Relaxed surfaces of MgTi2B6 (C2/m)

Miller indices refer to the conventional cell with roughly a = 8.4 Å, b = 3.0 Å, c = 12.4 Å, beta = 96.7°. A slab's termination, or an adsorbate's site, needn't be the most stable one. Unless it was free, the lattice is the bulk crystal's, which may come from another functional.

A (001) slab (12 B, 2 Mg and 4 Ti atoms), relaxed in RPBE:
18
Lattice="3.0601 0 0 -1.53 4.2401 0 0 0 25.7567" pbc="T T F"
B 1.53 0.706 7.515
Mg 0 2.593 7.551
B 0 0.273 8.001
B 1.53 3.461 9.499
Ti 1.53 1.046 9.816
B 0 2.894 10.139
B 0 1.773 11.517
Ti 1.53 3.6 11.853
B 1.53 1.201 12.185
B 1.53 0.082 13.572
Ti 0 1.923 13.904
B 1.53 3.75 14.239
B 1.53 2.629 15.617
Ti 1.53 0.237 15.941
B 0 2.062 16.258
B 0 1.01 17.756
B 1.53 0.577 18.242
Mg 1.53 2.93 18.206

A (001) slab with Cl added as an adsorbate (36 B, 1 Cl, 6 Mg and 12 Ti atoms), relaxed in RPBE with the first 27 atoms held:
55
Lattice="-4.5901 4.2401 0 -4.5901 -4.2401 0 0 0 25.7567" pbc="T T F"
Mg -4.59 -1.647 6.301
B -7.65 0.706 6.265
B -4.59 0.706 6.265
B -1.53 0.706 6.265
Mg -6.12 2.593 6.301
Mg -3.06 2.593 6.301
B -4.59 -3.968 6.751
B -6.12 0.273 6.751
B -3.06 0.273 6.751
B -6.12 -0.779 8.249
B -3.06 -0.779 8.249
B -4.59 3.461 8.249
Ti -7.65 1.046 8.566
Ti -4.59 1.046 8.566
Ti -1.53 1.046 8.566
B -7.65 -1.346 8.889
B -4.59 -1.346 8.889
B -1.53 -1.346 8.889
B -4.59 -2.467 10.267
B -6.12 1.773 10.267
B -3.06 1.773 10.267
Ti -6.12 -0.641 10.603
Ti -3.06 -0.641 10.603
Ti -4.59 3.6 10.603
B -7.65 1.201 10.935
B -4.59 1.201 10.935
B -1.53 1.201 10.935
B -7.65 0.084 12.319
B -4.59 0.084 12.319
B -1.53 0.078 12.319
Ti -4.593 -2.32 12.656
Ti -6.12 1.927 12.658
Ti -3.058 1.92 12.656
B -6.12 -0.489 12.982
B -3.059 -0.488 12.994
B -4.591 3.752 12.994
B -6.12 -1.606 14.365
B -3.065 -1.609 14.37
B -4.586 2.631 14.37
Ti -7.643 0.236 14.669
Ti -4.597 0.237 14.669
Ti -1.53 0.226 14.702
B -4.593 -2.183 15.014
B -6.12 2.083 15.03
B -3.057 2.058 15.014
B -4.597 -3.199 16.49
B -6.12 1.029 16.521
B -3.054 1.041 16.491
Mg -6.121 -1.259 16.913
Mg -3.102 -1.311 16.949
B -7.662 0.605 16.974
B -4.579 0.603 16.975
Mg -4.549 2.928 16.952
B -1.53 0.662 17.118
Cl -1.531 -0.358 18.814

A (001) slab with OH added as an adsorbate (36 B, 1 H, 6 Mg, 1 O and 12 Ti atoms), relaxed in RPBE with the first 27 atoms held:
56
Lattice="-4.5901 4.2401 0 -4.5901 -4.2401 0 0 0 25.7567" pbc="T T F"
Mg -4.59 -1.647 6.301
B -7.65 0.706 6.265
B -4.59 0.706 6.265
B -1.53 0.706 6.265
Mg -6.12 2.593 6.301
Mg -3.06 2.593 6.301
B -4.59 -3.968 6.751
B -6.12 0.273 6.751
B -3.06 0.273 6.751
B -6.12 -0.779 8.249
B -3.06 -0.779 8.249
B -4.59 3.461 8.249
Ti -7.65 1.046 8.566
Ti -4.59 1.046 8.566
Ti -1.53 1.046 8.566
B -7.65 -1.346 8.889
B -4.59 -1.346 8.889
B -1.53 -1.346 8.889
B -4.59 -2.467 10.267
B -6.12 1.773 10.267
B -3.06 1.773 10.267
Ti -6.12 -0.641 10.603
Ti -3.06 -0.641 10.603
Ti -4.59 3.6 10.603
B -7.65 1.201 10.935
B -4.59 1.201 10.935
B -1.53 1.201 10.935
B -7.65 0.083 12.321
B -4.59 0.083 12.321
B -1.53 0.078 12.319
Ti -4.593 -2.32 12.653
Ti -6.12 1.927 12.659
Ti -3.057 1.92 12.653
B -6.12 -0.489 12.986
B -3.059 -0.489 12.997
B -4.591 3.752 12.996
B -6.12 -1.609 14.363
B -3.063 -1.612 14.372
B -4.587 2.628 14.372
Ti -7.643 0.24 14.677
Ti -4.597 0.24 14.677
Ti -1.53 0.231 14.7
B -4.591 -2.184 15.011
B -6.12 2.078 15.038
B -3.059 2.056 15.011
B -4.594 -3.232 16.462
B -6.12 0.984 16.511
B -3.056 1.008 16.462
Mg -6.12 -1.301 16.936
Mg -3.105 -1.354 16.98
B -7.666 0.543 16.992
B -4.574 0.543 16.993
Mg -4.546 2.886 16.98
B -1.53 0.588 17.081
O -1.53 -0.507 18.193
H -1.533 -0.147 19.092
